Relaxed structures from a DFT study of AlMe2(OiPr) adsorbed on bare C54-TiSi2(001)

They can include metastable forms and reference structures, such as a clean host or a free molecule. Learned potentials proposed many of the starting structures, and made any amorphous part.

A slab (1 Al, 5 C, 13 H, 1 O, 64 Si and 32 Ti atoms), relaxed in r2SCAN+rVV10 with the first 48 atoms held:
116
Lattice="12.5473 0 0 -1.763 12.492 0 0 0 30" pbc="T T F"
Si 4.962 0.254 5
Ti 2.242 0.781 5
Si 12.07 1.307 5
Si 9.447 1.816 5
Ti 6.727 2.342 5
Si 4.008 2.869 5
Si 1.384 3.377 5
Ti 11.212 3.904 5
Si 8.493 4.43 5
Si 5.869 4.939 5
Ti 3.15 5.465 5
Si 0.43 5.992 5
Si 10.354 6.5 5
Ti 7.635 7.027 5
Si 4.915 7.553 5
Si 2.292 8.062 5
Ti -0.428 8.588 5
Si 9.4 9.115 5
Si 6.776 9.623 5
Ti 4.057 10.15 5
Si 1.337 10.676 5
Si -1.286 11.184 5
Ti 8.542 11.711 5
Si 5.822 12.238 5
Ti 0 0 7.127
Si 9.828 0.527 7.127
Si 7.204 1.035 7.127
Ti 4.485 1.562 7.127
Si 1.765 2.088 7.127
Si 11.689 2.596 7.127
Ti 8.97 3.123 7.127
Si 6.25 3.65 7.127
Si 3.627 4.158 7.127
Ti 0.907 4.684 7.127
Si 10.735 5.211 7.127
Si 8.112 5.719 7.127
Ti 5.392 6.246 7.127
Si 2.673 6.773 7.127
Si 0.049 7.281 7.127
Ti 9.877 7.808 7.127
Si 7.157 8.334 7.127
Si 4.534 8.842 7.127
Ti 1.815 9.369 7.127
Si -0.905 9.896 7.127
Si 9.019 10.404 7.127
Ti 6.299 10.931 7.127
Si 3.58 11.457 7.127
Si 0.956 11.965 7.127
Si 8.234 1.948 9.19
Si 5.198 2.756 9.197
Ti 2.643 3.137 9.246
Ti -0.88 6.247 9.242
Si 6.319 7.284 9.227
Ti 8.107 9.367 9.245
Si 3.543 0.593 9.344
Si 0.919 1.052 9.255
Ti 10.777 1.553 9.34
Si -0.051 3.699 9.268
Si 9.857 4.227 9.279
Ti 7.186 4.671 9.328
Si 4.446 5.228 9.29
Si 1.853 5.672 9.288
Si 8.947 6.794 9.311
Ti 3.608 7.797 9.298
Si 0.908 8.276 9.255
Si 10.838 8.793 9.289
Si 5.359 9.913 9.251
Si 2.748 10.406 9.292
Ti 0.041 10.915 9.349
Si 9.876 11.44 9.275
Ti 6.271 0.012 9.363
Si 7.242 11.901 9.353
Si 6.69 2.286 10.867
Si 10.166 3.063 11.322
Si 6.75 6.175 11.286
Si 11.291 0.065 11.418
Ti 0.351 2.369 11.363
Si 2.2 4.333 11.449
Si -0.42 4.957 11.383
Si 4.141 6.428 11.384
Ti 1.423 6.949 11.405
Si 11.229 7.473 11.441
Si 8.569 8.146 11.423
Ti 5.856 8.575 11.355
Si 3.131 9.204 11.415
Si 0.572 9.353 11.389
Ti 10.422 10.114 11.387
Si 5.317 11.043 11.41
Ti 2.084 11.662 11.402
Si -0.516 12.459 11.393
Si 3.134 1.963 11.486
Ti 9.435 5.528 11.517
Si 7.779 10.53 11.514
Ti 8.623 0.821 11.565
Ti 4.964 3.989 11.596
Si 5.929 0.422 12.121
Al 7.894 3.438 12.862
O 6.106 3.815 13.329
H 9.68 5.718 13.587
H 8.748 0.805 13.717
C 8.785 5.084 13.787
C 8.471 1.84 14.01
H 8.018 5.77 14.154
H 4.121 5.356 14.384
H 9.362 2.188 14.544
H 3.893 2.83 14.548
H 9.15 4.508 14.646
H 5.7 6.116 14.618
H 7.676 1.659 14.74
C 5.72 3.952 14.72
H 5.305 1.839 14.921
C 5.058 5.297 14.945
C 4.824 2.797 15.12
H 6.648 3.909 15.307
H 4.83 5.432 16.005
H 4.582 2.858 16.183

A slab (1 Al, 5 C, 13 H, 1 O, 64 Si and 32 Ti atoms), relaxed in r2SCAN+rVV10 with the first 48 atoms held:
116
Lattice="12.5473 0 0 -1.763 12.492 0 0 0 30" pbc="T T F"
Si 4.962 0.254 5
Ti 2.242 0.781 5
Si 12.07 1.307 5
Si 9.447 1.816 5
Ti 6.727 2.342 5
Si 4.008 2.869 5
Si 1.384 3.377 5
Ti 11.212 3.904 5
Si 8.493 4.43 5
Si 5.869 4.939 5
Ti 3.15 5.465 5
Si 0.43 5.992 5
Si 10.354 6.5 5
Ti 7.635 7.027 5
Si 4.915 7.553 5
Si 2.292 8.062 5
Ti -0.428 8.588 5
Si 9.4 9.115 5
Si 6.776 9.623 5
Ti 4.057 10.15 5
Si 1.337 10.676 5
Si -1.286 11.184 5
Ti 8.542 11.711 5
Si 5.822 12.238 5
Ti 0 0 7.127
Si 9.828 0.527 7.127
Si 7.204 1.035 7.127
Ti 4.485 1.562 7.127
Si 1.765 2.088 7.127
Si 11.689 2.596 7.127
Ti 8.97 3.123 7.127
Si 6.25 3.65 7.127
Si 3.627 4.158 7.127
Ti 0.907 4.684 7.127
Si 10.735 5.211 7.127
Si 8.112 5.719 7.127
Ti 5.392 6.246 7.127
Si 2.673 6.773 7.127
Si 0.049 7.281 7.127
Ti 9.877 7.808 7.127
Si 7.157 8.334 7.127
Si 4.534 8.842 7.127
Ti 1.815 9.369 7.127
Si -0.905 9.896 7.127
Si 9.019 10.404 7.127
Ti 6.299 10.931 7.127
Si 3.58 11.457 7.127
Si 0.956 11.965 7.127
Ti 6.253 0.012 9.243
Si 8.063 2.094 9.244
Ti 2.701 3.137 9.238
Ti -0.847 6.21 9.234
Si 8.957 6.771 9.247
Si 9.944 11.341 9.193
Si 7.111 12.025 9.23
Si 3.494 0.549 9.336
Si 0.977 1.1 9.278
Si 5.432 2.553 9.268
Si -0.001 3.647 9.332
Si 9.942 4.11 9.25
Ti 7.192 4.691 9.3
Si 4.503 5.177 9.252
Si 1.869 5.683 9.279
Si 6.322 7.305 9.281
Ti 3.618 7.806 9.335
Si 0.924 8.314 9.257
Si 10.838 8.739 9.281
Si 2.703 10.454 9.273
Ti 10.813 1.502 9.373
Ti 8.095 9.4 9.4
Si 5.359 9.97 9.353
Ti -0.023 10.954 9.368
Si 8.569 11.819 11.131
Si -1.522 12.421 11.234
Si 7.774 3.29 11.347
Ti 9.435 5.416 11.347
Si 0.542 9.427 11.35
Ti 8.343 0.812 11.4
Si 5.683 1.163 11.423
Si 3.247 1.984 11.376
Si 10.284 2.971 11.37
Ti 5.1 3.863 11.364
Si 2.334 4.449 11.395
Si -0.389 5.022 11.443
Si 6.704 6.138 11.402
Si 4.162 6.271 11.389
Ti 1.464 7.01 11.383
Si 8.716 7.846 11.418
Ti 5.729 8.59 11.411
Si 3.091 9.344 11.373
Ti 10.367 9.963 11.4
Si 11.294 7.383 11.458
Si 4.812 11.307 11.525
Ti 2.125 11.738 11.478
Ti 0.581 2.474 11.648
Si 7.825 9.839 12.223
H 0.67 11.42 13.227
O 0.791 2.063 13.635
Al 2.548 1.562 13.728
H 2.331 11.963 13.741
H 10.816 1.104 13.819
C 1.237 12.103 13.884
H 11.193 3.618 14.235
H 10.197 12.428 14.489
C 11.476 0.898 14.668
C -0.051 2.007 14.815
H 4.577 2.604 14.914
H 3.244 3.761 14.874
H 1.074 11.679 14.881
C 3.491 2.705 15.016
C 11.872 3.365 15.053
H 0.093 4.138 15.115
H 10.868 0.822 15.572
H 0.616 1.774 15.656
H 11.302 3.36 15.984
H 3.254 2.449 16.055

A slab (1 Al, 5 C, 13 H, 1 O, 64 Si and 32 Ti atoms), relaxed in r2SCAN+rVV10 with the first 48 atoms held:
116
Lattice="12.5473 0 0 -1.763 12.492 0 0 0 30" pbc="T T F"
Si 4.962 0.254 5
Ti 2.242 0.781 5
Si 12.07 1.307 5
Si 9.447 1.816 5
Ti 6.727 2.342 5
Si 4.008 2.869 5
Si 1.384 3.377 5
Ti 11.212 3.904 5
Si 8.493 4.43 5
Si 5.869 4.939 5
Ti 3.15 5.465 5
Si 0.43 5.992 5
Si 10.354 6.5 5
Ti 7.635 7.027 5
Si 4.915 7.553 5
Si 2.292 8.062 5
Ti -0.428 8.588 5
Si 9.4 9.115 5
Si 6.776 9.623 5
Ti 4.057 10.15 5
Si 1.337 10.676 5
Si -1.286 11.184 5
Ti 8.542 11.711 5
Si 5.822 12.238 5
Ti 0 0 7.127
Si 9.828 0.527 7.127
Si 7.204 1.035 7.127
Ti 4.485 1.562 7.127
Si 1.765 2.088 7.127
Si 11.689 2.596 7.127
Ti 8.97 3.123 7.127
Si 6.25 3.65 7.127
Si 3.627 4.158 7.127
Ti 0.907 4.684 7.127
Si 10.735 5.211 7.127
Si 8.112 5.719 7.127
Ti 5.392 6.246 7.127
Si 2.673 6.773 7.127
Si 0.049 7.281 7.127
Ti 9.877 7.808 7.127
Si 7.157 8.334 7.127
Si 4.534 8.842 7.127
Ti 1.815 9.369 7.127
Si -0.905 9.896 7.127
Si 9.019 10.404 7.127
Ti 6.299 10.931 7.127
Si 3.58 11.457 7.127
Si 0.956 11.965 7.127
Ti 6.264 0.008 9.241
Ti 2.693 3.125 9.249
Ti -0.876 6.247 9.246
Si 6.295 7.339 9.222
Ti 8.097 9.369 9.241
Si 3.54 0.587 9.293
Si 0.911 1.073 9.264
Ti 10.756 1.562 9.319
Si 8.06 2.046 9.253
Si 5.434 2.562 9.346
Si -0.047 3.702 9.297
Si 9.879 4.2 9.305
Ti 7.176 4.7 9.319
Si 4.49 5.176 9.29
Si 1.858 5.667 9.296
Si 8.929 6.8 9.336
Ti 3.594 7.816 9.321
Si 0.9 8.299 9.264
Si 10.821 8.786 9.296
Si 5.353 9.946 9.28
Si 2.717 10.438 9.264
Si 9.878 11.429 9.261
Si 7.247 11.911 9.278
Ti 0.024 10.929 9.355
Si 6.609 6.237 11.283
Si 11.283 0.073 11.382
Ti 8.601 0.727 11.381
Ti 0.394 2.399 11.405
Si 10.232 2.995 11.398
Si 7.677 3.181 11.376
Si 4.083 6.36 11.38
Ti 1.417 6.968 11.399
Ti 5.765 8.64 11.386
Si 3.086 9.312 11.395
Si 0.564 9.406 11.397
Ti 10.397 10.108 11.385
Si 7.638 10.585 11.429
Si 4.944 11.283 11.44
Ti 2.197 11.763 11.385
Si -0.513 12.452 11.392
Si 5.901 1.169 11.483
Si 3.18 1.939 11.464
Ti 5.102 3.935 11.544
Si 2.314 4.314 11.467
Si -0.509 5.037 11.453
Si 11.158 7.429 11.46
Si 8.482 8.202 11.467
Ti 9.268 5.471 11.598
O 8.594 5.364 13.542
H 4.495 4.167 13.572
Al 7.382 3.983 13.699
C 5.441 4.419 14.1
H 9.432 7.134 14.135
H 5.323 5.471 14.366
H 10.997 5.277 14.638
C 9.065 6.223 14.619
H 7.474 1.687 14.822
H 9.102 2.373 14.763
C 8.049 2.612 14.939
H 5.319 3.823 15.014
H 7.111 7.071 14.962
C 10.206 5.539 15.344
C 7.906 6.579 15.526
H 9.862 4.63 15.839
H 7.953 2.91 15.989
H 7.498 5.687 16.012
H 10.625 6.209 16.098
H 8.24 7.26 16.311

A slab (1 Al, 5 C, 13 H, 1 O, 64 Si and 32 Ti atoms), relaxed in r2SCAN+rVV10 with the first 48 atoms held:
116
Lattice="12.5473 0 0 -1.763 12.492 0 0 0 30" pbc="T T F"
Si 4.962 0.254 5
Ti 2.242 0.781 5
Si 12.07 1.307 5
Si 9.447 1.816 5
Ti 6.727 2.342 5
Si 4.008 2.869 5
Si 1.384 3.377 5
Ti 11.212 3.904 5
Si 8.493 4.43 5
Si 5.869 4.939 5
Ti 3.15 5.465 5
Si 0.43 5.992 5
Si 10.354 6.5 5
Ti 7.635 7.027 5
Si 4.915 7.553 5
Si 2.292 8.062 5
Ti -0.428 8.588 5
Si 9.4 9.115 5
Si 6.776 9.623 5
Ti 4.057 10.15 5
Si 1.337 10.676 5
Si -1.286 11.184 5
Ti 8.542 11.711 5
Si 5.822 12.238 5
Ti 0 0 7.127
Si 9.828 0.527 7.127
Si 7.204 1.035 7.127
Ti 4.485 1.562 7.127
Si 1.765 2.088 7.127
Si 11.689 2.596 7.127
Ti 8.97 3.123 7.127
Si 6.25 3.65 7.127
Si 3.627 4.158 7.127
Ti 0.907 4.684 7.127
Si 10.735 5.211 7.127
Si 8.112 5.719 7.127
Ti 5.392 6.246 7.127
Si 2.673 6.773 7.127
Si 0.049 7.281 7.127
Ti 9.877 7.808 7.127
Si 7.157 8.334 7.127
Si 4.534 8.842 7.127
Ti 1.815 9.369 7.127
Si -0.905 9.896 7.127
Si 9.019 10.404 7.127
Ti 6.299 10.931 7.127
Si 3.58 11.457 7.127
Si 0.956 11.965 7.127
Ti 2.679 3.117 9.239
Si 9.859 4.204 9.244
Ti -0.876 6.255 9.243
Si 6.296 7.31 9.248
Ti 4.504 12.479 9.237
Si 3.518 0.583 9.281
Si 0.887 1.069 9.253
Ti 10.748 1.58 9.35
Si 8.03 2.031 9.262
Si 5.433 2.584 9.338
Si -0.012 3.7 9.294
Ti 7.202 4.679 9.343
Si 4.498 5.134 9.288
Si 1.875 5.658 9.287
Si 8.935 6.84 9.277
Ti 3.613 7.787 9.347
Si 0.909 8.293 9.253
Si 10.817 8.798 9.288
Ti 8.079 9.384 9.251
Si 5.352 9.937 9.281
Si 2.714 10.422 9.257
Ti 0.016 10.925 9.346
Si 9.85 11.444 9.261
Si 7.218 11.948 9.351
Si 8.031 3.28 11.307
Si 6.712 6.216 11.344
Si 11.222 0.056 11.379
Si 5.665 1.082 11.368
Ti 0.424 2.386 11.384
Si 10.508 3.248 11.391
Ti 9.42 5.577 11.364
Si 4.165 6.264 11.398
Ti 1.485 6.978 11.382
Si 11.3 7.486 11.449
Ti 5.756 8.611 11.384
Si 3.057 9.309 11.395
Si 0.539 9.38 11.391
Ti 10.4 10.115 11.384
Si 4.926 11.19 11.403
Ti 2.082 11.706 11.357
Si -0.561 12.436 11.384
Si 3.148 1.934 11.455
Si 2.316 4.318 11.458
Si -0.401 5.153 11.51
Si 8.509 8.177 11.456
Si 7.654 10.51 11.517
Ti 8.403 0.764 11.559
Ti 5.088 3.83 11.602
H 9.403 1.163 13.424
O 5.862 3.432 13.511
Al 6.479 1.684 13.59
C 8.444 1.239 13.975
H 4.17 5.475 14.228
H 6.672 5.987 14.164
H 8.395 0.353 14.615
H 8.653 2.101 14.624
H 7.829 4.75 14.685
C 5.759 4.13 14.783
H 3.615 3.912 14.852
C 6.845 5.183 14.883
H 3.774 12.206 14.909
C 5.469 0.8 15.031
H 4.408 1.067 14.998
C 4.367 4.694 14.966
H 5.928 3.372 15.559
H 6.855 5.618 15.885
H 5.831 1.024 16.04
H 4.269 5.132 15.961

A slab (1 Al, 5 C, 13 H, 1 O, 64 Si and 32 Ti atoms), relaxed in rev-vdW-DF2 with the first 48 atoms held:
116
Lattice="12.6175 0 0 -1.7729 12.5619 0 0 0 30.168" pbc="T T F"
Si 4.99 0.255 5.028
Ti 2.255 0.785 5.028
Si 12.138 1.314 5.028
Si 9.5 1.826 5.028
Ti 6.765 2.355 5.028
Si 4.03 2.885 5.028
Si 1.392 3.396 5.028
Ti 11.275 3.926 5.028
Si 8.541 4.455 5.028
Si 5.902 4.967 5.028
Ti 3.168 5.496 5.028
Si 0.432 6.026 5.028
Si 10.412 6.536 5.028
Ti 7.678 7.066 5.028
Si 4.942 7.595 5.028
Si 2.305 8.107 5.028
Ti -0.43 8.636 5.028
Si 9.453 9.166 5.028
Si 6.814 9.677 5.028
Ti 4.08 10.207 5.028
Si 1.344 10.736 5.028
Si -1.293 11.247 5.028
Ti 8.59 11.777 5.028
Si 5.855 12.306 5.028
Ti 0 0 7.167
Si 9.883 0.53 7.167
Si 7.244 1.041 7.167
Ti 4.51 1.571 7.167
Si 1.775 2.1 7.167
Si 11.755 2.611 7.167
Ti 9.02 3.141 7.167
Si 6.285 3.67 7.167
Si 3.647 4.181 7.167
Ti 0.912 4.71 7.167
Si 10.795 5.24 7.167
Si 8.157 5.751 7.167
Ti 5.422 6.281 7.167
Si 2.688 6.811 7.167
Si 0.049 7.322 7.167
Ti 9.932 7.852 7.167
Si 7.197 8.381 7.167
Si 4.559 8.892 7.167
Ti 1.825 9.421 7.167
Si -0.91 9.951 7.167
Si 9.069 10.462 7.167
Ti 6.334 10.992 7.167
Si 3.6 11.521 7.167
Si 0.961 12.032 7.167
Si 8.283 1.974 9.245
Si 0.925 1.051 9.306
Si 5.225 2.757 9.251
Ti 2.66 3.151 9.299
Si -0.044 3.709 9.311
Si 9.906 4.238 9.335
Si 4.478 5.263 9.344
Si 1.857 5.705 9.337
Ti -0.883 6.281 9.303
Si 6.346 7.32 9.278
Ti 3.625 7.845 9.346
Si 0.918 8.333 9.308
Si 10.886 8.852 9.334
Ti 8.148 9.421 9.296
Si 5.396 9.97 9.301
Si 2.759 10.464 9.339
Si 9.934 11.512 9.326
Ti 6.305 0.011 9.412
Si 3.579 0.589 9.389
Ti 10.841 1.561 9.382
Ti 7.231 4.694 9.374
Si 9.007 6.833 9.361
Ti 0.04 10.977 9.395
Si 7.277 11.971 9.397
Si 6.732 2.311 10.934
Ti 0.377 2.378 11.412
Si 10.222 3.052 11.391
Si -0.417 4.943 11.438
Si 6.784 6.192 11.352
Ti 5.888 8.616 11.406
Ti 10.46 10.178 11.439
Si 11.358 0.095 11.482
Si 3.215 1.953 11.536
Si 2.225 4.372 11.507
Si 4.149 6.481 11.452
Ti 1.414 6.995 11.452
Si 11.248 7.547 11.496
Si 8.606 8.191 11.488
Si 3.147 9.251 11.479
Si 0.554 9.425 11.456
Si 5.3 11.09 11.489
Ti 2.102 11.723 11.454
Si -0.508 12.513 11.46
Ti 8.659 0.812 11.605
Ti 9.483 5.545 11.559
Si 7.801 10.618 11.565
Ti 4.989 4.018 11.65
Si 5.943 0.432 12.195
Al 7.94 3.454 12.938
O 6.13 3.843 13.391
H 9.727 5.764 13.619
H 8.78 0.819 13.764
C 8.839 5.114 13.848
C 8.503 1.854 14.092
H 8.064 5.8 14.223
H 4.151 5.429 14.431
H 9.402 2.19 14.638
H 3.873 2.881 14.583
H 9.232 4.548 14.712
H 5.754 6.158 14.703
H 7.7 1.655 14.822
C 5.725 3.982 14.785
H 5.279 1.862 14.971
C 5.084 5.342 15.011
C 4.805 2.834 15.17
H 6.652 3.919 15.387
H 4.839 5.474 16.076
H 4.55 2.891 16.239

A slab (1 Al, 5 C, 13 H, 1 O, 64 Si and 32 Ti atoms), relaxed in vdW-DF2 with the first 48 atoms held:
116
Lattice="12.8861 0 0 -1.8106 12.8293 0 0 0 30.81" pbc="T T F"
Si 5.096 0.261 5.135
Ti 2.303 0.802 5.135
Si 12.396 1.342 5.135
Si 9.702 1.865 5.135
Ti 6.909 2.405 5.135
Si 4.116 2.946 5.135
Si 1.421 3.468 5.135
Ti 11.515 4.009 5.135
Si 8.722 4.55 5.135
Si 6.028 5.072 5.135
Ti 3.235 5.613 5.135
Si 0.442 6.154 5.135
Si 10.634 6.676 5.135
Ti 7.841 7.217 5.135
Si 5.048 7.757 5.135
Si 2.354 8.28 5.135
Ti -0.44 8.82 5.135
Si 9.654 9.361 5.135
Si 6.959 9.883 5.135
Ti 4.166 10.424 5.135
Si 1.373 10.964 5.135
Si -1.321 11.486 5.135
Ti 8.773 12.027 5.135
Si 5.979 12.568 5.135
Ti 0 0 7.319
Si 10.093 0.541 7.319
Si 7.399 1.063 7.319
Ti 4.606 1.604 7.319
Si 1.813 2.144 7.319
Si 12.005 2.666 7.319
Ti 9.212 3.207 7.319
Si 6.419 3.749 7.319
Si 3.725 4.27 7.319
Ti 0.931 4.811 7.319
Si 11.025 5.352 7.319
Si 8.331 5.873 7.319
Ti 5.538 6.415 7.319
Si 2.745 6.956 7.319
Si 0.05 7.478 7.319
Ti 10.144 8.019 7.319
Si 7.35 8.559 7.319
Si 4.656 9.081 7.319
Ti 1.864 9.622 7.319
Si -0.929 10.163 7.319
Si 9.262 10.685 7.319
Ti 6.469 11.226 7.319
Si 3.677 11.766 7.319
Si 0.982 12.288 7.319
Si 8.411 2.036 9.426
Si 3.669 0.56 9.495
Si 0.996 1.02 9.504
Si 5.366 2.811 9.467
Ti 2.733 3.224 9.519
Si 0 3.75 9.48
Si 10.099 4.276 9.53
Ti 7.394 4.804 9.509
Si 4.573 5.362 9.54
Si 1.911 5.799 9.504
Ti -0.899 6.41 9.545
Si 9.22 6.988 9.483
Si 6.457 7.448 9.473
Si 0.905 8.552 9.502
Si 11.088 9.079 9.528
Si 5.512 10.188 9.5
Si 2.823 10.717 9.538
Si 7.461 12.322 9.524
Ti 6.435 0.013 9.562
Ti 11.064 1.617 9.562
Ti 3.692 8.03 9.573
Ti 8.283 9.655 9.563
Ti 0.036 11.185 9.573
Si 10.036 11.787 9.575
Si 6.854 2.296 11.198
Si 6.928 6.273 11.544
Si 6.365 11.37 11.522
Ti 0.477 2.37 11.584
Si 10.508 3.152 11.64
Si -0.407 4.878 11.626
Ti 1.423 7.15 11.578
Si 8.744 8.099 11.645
Ti 5.988 8.759 11.623
Ti 2.106 12.071 11.627
Ti 9.688 5.658 11.664
Si 4.238 6.553 11.668
Si 11.445 7.874 11.687
Si 0.83 9.651 11.731
Ti 10.588 10.397 11.684
Si -0.66 12.656 11.707
Si 11.599 0.134 11.783
Ti 8.918 0.974 11.804
Si 2.204 4.611 11.845
Si 3.351 9.689 11.763
Ti 5.15 4.095 11.896
Si 3.13 2.445 12.086
Si 6.335 0.063 12.278
Si 8.123 10.097 12.686
Al 8.091 3.503 13.356
O 6.265 3.882 13.71
H 9.776 5.856 13.794
H 9.011 0.918 14.04
C 9.004 5.164 14.189
C 8.679 1.889 14.457
H 8.243 5.826 14.614
H 4.194 5.404 14.767
H 4.039 2.82 15.014
H 9.542 4.69 15.019
H 5.756 6.206 15.016
H 7.869 1.605 15.136
H 9.536 2.223 15.053
C 5.841 4.031 15.132
C 5.128 5.371 15.335
H 5.505 1.891 15.353
C 4.988 2.83 15.555
H 6.765 4.033 15.722
H 4.887 5.506 16.393
H 4.776 2.889 16.626

A slab (1 Al, 5 C, 13 H, 1 O, 64 Si and 32 Ti atoms), relaxed in optB88-vdW with the first 48 atoms held:
116
Lattice="12.6778 0 0 -1.7814 12.6219 0 0 0 30.312" pbc="T T F"
Si 5.014 0.257 5.052
Ti 2.265 0.789 5.052
Si 12.195 1.321 5.052
Si 9.545 1.835 5.052
Ti 6.797 2.366 5.052
Si 4.05 2.899 5.052
Si 1.398 3.412 5.052
Ti 11.329 3.945 5.052
Si 8.581 4.476 5.052
Si 5.93 4.99 5.052
Ti 3.183 5.522 5.052
Si 0.434 6.054 5.052
Si 10.462 6.568 5.052
Ti 7.714 7.1 5.052
Si 4.966 7.632 5.052
Si 2.316 8.146 5.052
Ti -0.433 8.677 5.052
Si 9.498 9.21 5.052
Si 6.847 9.723 5.052
Ti 4.099 10.256 5.052
Si 1.351 10.787 5.052
Si -1.299 11.3 5.052
Ti 8.631 11.833 5.052
Si 5.883 12.365 5.052
Ti 0 0 7.201
Si 9.93 0.532 7.201
Si 7.279 1.046 7.201
Ti 4.532 1.578 7.201
Si 1.783 2.11 7.201
Si 11.811 2.623 7.201
Ti 9.063 3.156 7.201
Si 6.315 3.688 7.201
Si 3.665 4.201 7.201
Ti 0.916 4.733 7.201
Si 10.847 5.265 7.201
Si 8.196 5.779 7.201
Ti 5.448 6.311 7.201
Si 2.701 6.843 7.201
Si 0.049 7.357 7.201
Ti 9.98 7.889 7.201
Si 7.231 8.421 7.201
Si 4.581 8.934 7.201
Ti 1.834 9.466 7.201
Si -0.914 9.999 7.201
Si 9.113 10.512 7.201
Ti 6.364 11.045 7.201
Si 3.617 11.576 7.201
Si 0.966 12.089 7.201
Si 0.93 1.053 9.345
Si 8.313 1.984 9.285
Si 5.26 2.771 9.296
Ti 2.677 3.165 9.331
Si -0.042 3.728 9.349
Ti -0.885 6.31 9.345
Si 6.374 7.353 9.317
Si 0.923 8.373 9.349
Ti 8.187 9.466 9.329
Si 5.417 10.027 9.345
Si 3.6 0.604 9.438
Ti 10.886 1.571 9.428
Si 9.945 4.26 9.379
Ti 7.269 4.726 9.405
Si 4.503 5.282 9.381
Si 1.87 5.718 9.376
Si 9.052 6.873 9.399
Ti 3.64 7.883 9.403
Si 10.939 8.891 9.371
Si 2.772 10.52 9.383
Ti 0.041 11.026 9.443
Si 9.984 11.571 9.365
Si 7.313 12.024 9.437
Ti 6.339 0.003 9.451
Si 6.761 2.304 10.992
Ti 0.364 2.383 11.447
Si 10.265 3.086 11.439
Si 6.816 6.222 11.394
Ti 5.91 8.655 11.437
Si 11.418 0.083 11.531
Si -0.408 4.955 11.48
Si 4.187 6.481 11.491
Ti 1.434 7.015 11.475
Si 11.28 7.596 11.542
Si 8.633 8.237 11.538
Si 3.156 9.343 11.534
Si 0.572 9.439 11.518
Ti 10.517 10.227 11.468
Si 5.415 11.149 11.55
Ti 2.086 11.788 11.494
Si -0.525 12.582 11.51
Ti 8.726 0.827 11.634
Si 3.203 1.997 11.604
Si 2.232 4.353 11.578
Ti 9.522 5.578 11.599
Si 7.871 10.64 11.631
Ti 5.017 4.028 11.694
Si 5.988 0.39 12.235
Al 7.971 3.473 13.011
O 6.16 3.857 13.444
H 9.747 5.791 13.667
H 8.84 0.87 13.811
C 8.865 5.143 13.906
C 8.543 1.886 14.165
H 8.092 5.83 14.272
H 4.172 5.441 14.48
H 3.903 2.893 14.645
H 9.432 2.224 14.719
H 5.769 6.178 14.742
C 5.75 4.004 14.841
H 9.26 4.592 14.774
H 7.745 1.659 14.886
H 5.311 1.887 15.041
C 5.104 5.364 15.057
C 4.832 2.854 15.231
H 6.672 3.947 15.444
H 4.861 5.504 16.118
H 4.577 2.919 16.296

The free adsorbate (1 Al, 5 C, 13 H and 1 O atoms), relaxed in optB88-vdW:
20
pbc="F F F"
Al -1.323 0.486 0.432
C -3.193 0.147 -0.005
H -3.757 -0.18 0.879
H -3.301 -0.622 -0.777
H -3.688 1.059 -0.366
C -0.686 1.773 1.765
H -1.509 2.296 2.268
H -0.041 2.537 1.309
H -0.083 1.282 2.542
C 1.809 -0.025 -1.741
C 1.258 -0.442 -0.382
C 1.725 -1.836 0.022
O -0.167 -0.428 -0.434
H 2.906 -0.023 -1.737
H 1.462 0.981 -2.006
H 1.462 -0.722 -2.514
H 1.612 0.281 0.377
H 1.319 -2.11 1.003
H 1.378 -2.573 -0.712
H 2.82 -1.883 0.076

A slab (64 Si and 32 Ti atoms), relaxed in vdW-DF2 with the first 48 atoms held:
96
Lattice="12.8861 0 0 -1.8106 12.8293 0 0 0 30.81" pbc="T T F"
Si 5.096 0.261 5.135
Ti 2.303 0.802 5.135
Si 12.396 1.342 5.135
Si 9.702 1.865 5.135
Ti 6.909 2.405 5.135
Si 4.116 2.946 5.135
Si 1.421 3.468 5.135
Ti 11.515 4.009 5.135
Si 8.722 4.55 5.135
Si 6.028 5.072 5.135
Ti 3.235 5.613 5.135
Si 0.442 6.154 5.135
Si 10.634 6.676 5.135
Ti 7.841 7.217 5.135
Si 5.048 7.757 5.135
Si 2.354 8.28 5.135
Ti -0.44 8.82 5.135
Si 9.654 9.361 5.135
Si 6.959 9.883 5.135
Ti 4.166 10.424 5.135
Si 1.373 10.964 5.135
Si -1.321 11.486 5.135
Ti 8.773 12.027 5.135
Si 5.979 12.568 5.135
Ti 0 0 7.319
Si 10.093 0.541 7.319
Si 7.399 1.063 7.319
Ti 4.606 1.604 7.319
Si 1.813 2.144 7.319
Si 12.005 2.666 7.319
Ti 9.212 3.207 7.319
Si 6.419 3.749 7.319
Si 3.725 4.27 7.319
Ti 0.931 4.811 7.319
Si 11.025 5.352 7.319
Si 8.331 5.873 7.319
Ti 5.538 6.415 7.319
Si 2.745 6.956 7.319
Si 0.05 7.478 7.319
Ti 10.144 8.019 7.319
Si 7.35 8.559 7.319
Si 4.656 9.081 7.319
Ti 1.864 9.622 7.319
Si -0.929 10.163 7.319
Si 9.262 10.685 7.319
Ti 6.469 11.226 7.319
Si 3.677 11.766 7.319
Si 0.982 12.288 7.319
Si 3.671 0.542 9.491
Si 1 1.027 9.505
Si 8.34 2.097 9.467
Si 5.457 2.673 9.475
Ti 2.777 3.207 9.543
Si 0.017 3.743 9.469
Ti 7.376 4.802 9.52
Si 4.57 5.376 9.491
Si 1.879 5.796 9.492
Ti 11.974 6.416 9.546
Si 9.212 7.012 9.482
Si 6.486 7.406 9.512
Si 0.931 8.559 9.487
Si 11.054 9.096 9.524
Si 5.488 10.184 9.491
Si 2.837 10.722 9.544
Si 7.464 12.287 9.49
Ti 6.43 0.023 9.581
Ti 11.047 1.631 9.578
Si 10.094 4.247 9.563
Ti 3.69 8.032 9.565
Ti 8.286 9.637 9.58
Ti 0.044 11.196 9.552
Si 10.058 11.782 9.565
Si 6.902 2.394 11.42
Ti 1.471 7.172 11.549
Si 6.312 11.335 11.521
Ti 0.404 2.366 11.582
Ti 4.943 4.019 11.61
Si -0.464 4.829 11.61
Ti 9.816 5.753 11.605
Ti 5.947 8.75 11.61
Ti 2.167 12.076 11.636
Ti 8.991 0.894 11.657
Si 6.815 6.168 11.663
Si 4.285 6.56 11.662
Si 11.588 7.946 11.662
Si 8.576 7.999 11.715
Si 0.744 9.659 11.697
Ti 10.607 10.415 11.673
Si -0.566 12.703 11.69
Si 11.684 0.14 11.77
Si 10.353 3.198 11.788
Si 2.077 4.606 11.843
Si 3.27 9.656 11.762
Si 2.969 2.459 12.199
Si 6.439 0.131 12.351
Si 8.133 10.111 12.602
